Relaxed structures from a DFT study of the aqueous cleavage of the W-O bond of WO2(OH)-OWO2OH (a cluster model of WO3) by OH⁻; 2 further explicit waters, hydrolysis

They can include metastable forms and fragments. Learned potentials proposed many of the starting structures.

The reactants' complex (7 H, 10 O and 2 W atoms, charge -1, singlet), relaxed in B3LYP-D4 in a continuum of water:
19
pbc="F F F"
O 3.841 0.609 1.15
W 2.218 0.393 0.518
O 1.277 1.852 0.84
O 2.315 0.16 -1.234
O 1.4 -1.122 1.344
W -0.317 -1.918 1.573
O -0.174 -3.446 2.421
O -1.075 -2.196 -0.011
O -1.351 -0.832 2.501
O 0.159 0.553 -2.801
O -1.75 0.019 -1.195
O -1.465 1.482 0.871
H -1.526 -0.894 -0.805
H 0.985 0.445 -2.258
H -1.53 0.78 1.557
H -0.994 0.255 -1.86
H -1.662 0.669 -0.388
H -0.503 1.709 0.859
H 0.151 1.481 -3.083

The products' complex (7 H, 10 O and 2 W atoms, charge -1, singlet), relaxed in B3LYP-D4 in a continuum of water:
19
pbc="F F F"
O 1.598 2.237 -0.107
W -0.24 2.486 -0.186
O -0.552 4.179 -0.429
O -1.063 1.958 1.394
O -0.905 1.57 -1.517
W 1.957 -1.612 0.082
O 1.261 -1.341 1.682
O 3.272 -2.77 0.193
O 2.592 -0.062 -0.537
O 0.647 -2.312 -1.085
O -1.684 -1.031 -1.034
O -1.39 -0.556 1.703
H -1.226 0.947 1.558
H 2.012 1.308 -0.285
H -0.252 -1.87 -1.12
H -1.488 -0.107 -1.314
H -2.433 -1.329 -1.572
H -0.457 -0.869 1.781
H -1.648 -0.826 0.792
